Relaxed structures: Gd3Si5 on Si(110), with segregated B

The contact is strained to fit the semiconductor's face, in one or more orientations, and the learned potential PET-MAD chose the terminations. DFT then relaxed each cell, with the semiconductor's middle held.

A periodic cell with two interfaces (B4Gd24Si142), relaxed in r2SCAN:
170
Lattice="7.6929 0 0 0 10.8794 0 3.8192 5.3966 40.3642" pbc="T T T"
Si 1.923 2.72 0
Si 5.77 2.72 0
Si 0 4.08 0
Si 3.846 4.08 0
Si 1.923 8.159 0
Si 5.77 8.159 0
Si 0 9.519 0
Si 3.846 9.519 0
Si 1.923 1.36 1.923
Si 5.77 1.36 1.923
Si 3.846 5.44 1.923
Si 7.693 5.44 1.923
Si 1.923 6.8 1.923
Si 5.77 6.8 1.923
Si 3.846 10.879 1.923
Si 7.693 10.879 1.923
Si 1.923 2.72 3.846
Si 5.77 2.72 3.846
Si 3.846 4.08 3.846
Si 7.693 4.08 3.846
Si 1.923 8.159 3.846
Si 5.77 8.159 3.846
Si 3.846 9.519 3.846
Si 7.693 9.519 3.846
Si 1.91 1.372 5.787
Si 5.777 1.361 5.776
Si 3.843 5.433 5.774
Si 7.692 5.407 5.794
Si 1.91 6.79 5.754
Si 5.779 6.789 5.768
Si 3.84 10.884 5.782
Si 7.693 10.88 5.765
Si 1.878 2.725 7.726
Si 5.809 2.721 7.7
Si 3.85 4.008 7.664
Si 1.906 8.14 7.683
Si 5.779 8.155 7.694
Si 3.842 9.493 7.696
Si 7.691 9.527 7.691
Si 7.679 4.179 7.83
B 7.66 5.484 9.406
Si 1.716 6.569 9.425
Si 3.843 5.468 9.488
Si 5.95 6.62 9.477
Si 1.946 1.308 9.646
Si 5.746 1.377 9.645
Si 3.869 10.817 9.647
Si 7.671 10.904 9.628
Si 7.704 4.469 11.187
Si 1.807 2.956 11.316
Si 7.774 9.313 11.349
Si 5.849 2.9 11.45
Si 1.913 7.832 11.395
Si 3.848 9.255 11.426
Si 3.829 4.212 11.466
Si 5.865 7.905 11.47
Si 8.334 3.047 13.402
Si 3.077 10.45 13.391
Si 3.81 5.477 13.518
Si 8.866 9.087 13.488
Si 6.445 12.58 13.475
Si 5.748 6.724 13.593
Gd 8.623 6.078 13.744
Gd 3.587 2.453 13.82
Gd 6.01 9.719 13.815
Gd 6.115 4.306 15.345
Gd 3.504 7.893 15.375
Gd 8.641 11.504 15.414
Si 9.082 3.645 15.501
B 6.412 7.356 15.452
Si 8.133 8.461 15.64
Si 3.921 10.863 15.552
Si 5.793 12.285 15.85
Si 3.305 4.954 15.858
Si 5.446 6.579 17.175
Gd 8.495 6.002 17.331
Si 7.822 2.77 17.358
Gd 5.946 9.613 17.368
Si 2.649 10.005 17.4
Gd 3.389 13.199 17.391
Si 3.26 4.981 18.788
Si 8.403 8.629 18.834
Si 5.797 12.229 18.863
Si 9.057 3.638 19.243
Si 6.499 7.279 19.224
Gd 6.113 4.313 19.331
Gd 3.578 7.874 19.349
Si 3.905 10.852 19.275
Gd 8.671 11.557 19.409
Gd 8.67 6.116 20.946
Gd 6.112 9.751 21.022
Gd 3.578 13.311 21.006
Si 3.904 5.41 21.079
Si 9.054 9.075 21.11
Si 6.498 12.717 21.133
Si 8.401 3.187 21.517
Si 5.797 6.787 21.492
Si 3.258 10.417 21.564
Gd 5.943 4.168 22.988
Si 2.647 4.559 22.954
Gd 3.385 7.754 22.964
Si 7.819 8.204 22.996
Gd 8.491 11.435 23.025
Si 5.441 12.011 23.179
Si 5.787 6.834 24.507
Si 3.297 10.381 24.509
Si 8.126 13.892 24.723
Si 3.915 5.413 24.807
Gd 8.634 6.051 24.941
Si 9.074 9.073 24.858
B 6.406 12.784 24.905
Gd 6.108 9.734 25.01
Gd 3.498 13.321 24.981
Gd 6.002 4.264 26.549
Gd 3.579 7.877 26.537
Gd 8.616 11.503 26.615
Si 3.801 10.901 26.845
Si 5.739 12.147 26.763
Si 8.861 3.631 26.875
Si 6.44 7.126 26.878
Si 3.073 4.995 26.97
Si 8.327 8.474 26.958
Si 5.837 8.308 28.911
Si 3.82 9.625 28.895
Si 5.856 13.318 28.891
Si 3.837 14.667 28.933
Si 9.492 8.364 29.044
Si 9.597 13.241 28.965
Si 7.767 14.723 29.013
Si 7.693 9.872 29.177
Si 3.854 5.344 30.717
Si 7.657 5.433 30.735
Si 9.625 6.715 30.716
Si 5.73 6.783 30.716
Si 3.829 10.877 30.875
Si 5.937 12.029 30.884
Si 9.395 11.978 30.937
B 7.647 10.893 30.954
Si 7.662 9.585 32.531
Si 9.553 8.131 32.636
Si 5.791 8.127 32.662
Si 3.832 9.414 32.699
Si 9.58 13.546 32.681
Si 5.762 13.56 32.669
Si 3.824 14.897 32.667
Si 7.673 14.934 32.672
Si 3.819 5.406 34.583
Si 7.671 5.403 34.601
Si 5.755 6.763 34.585
Si 9.582 6.774 34.575
Si 3.821 10.835 34.591
Si 7.671 10.808 34.57
Si 5.758 12.191 34.594
Si 9.581 12.192 34.608
Si 5.742 8.116 36.518
Si 9.589 8.116 36.518
Si 3.819 9.476 36.518
Si 7.666 9.476 36.518
Si 5.742 13.556 36.518
Si 9.589 13.556 36.518
Si 3.819 14.916 36.518
Si 7.666 14.916 36.518
Si 3.819 5.397 38.441
Si 7.666 5.397 38.441
Si 5.742 6.756 38.441
Si 9.589 6.756 38.441
Si 3.819 10.836 38.441
Si 7.666 10.836 38.441
Si 5.742 12.196 38.441
Si 9.589 12.196 38.441
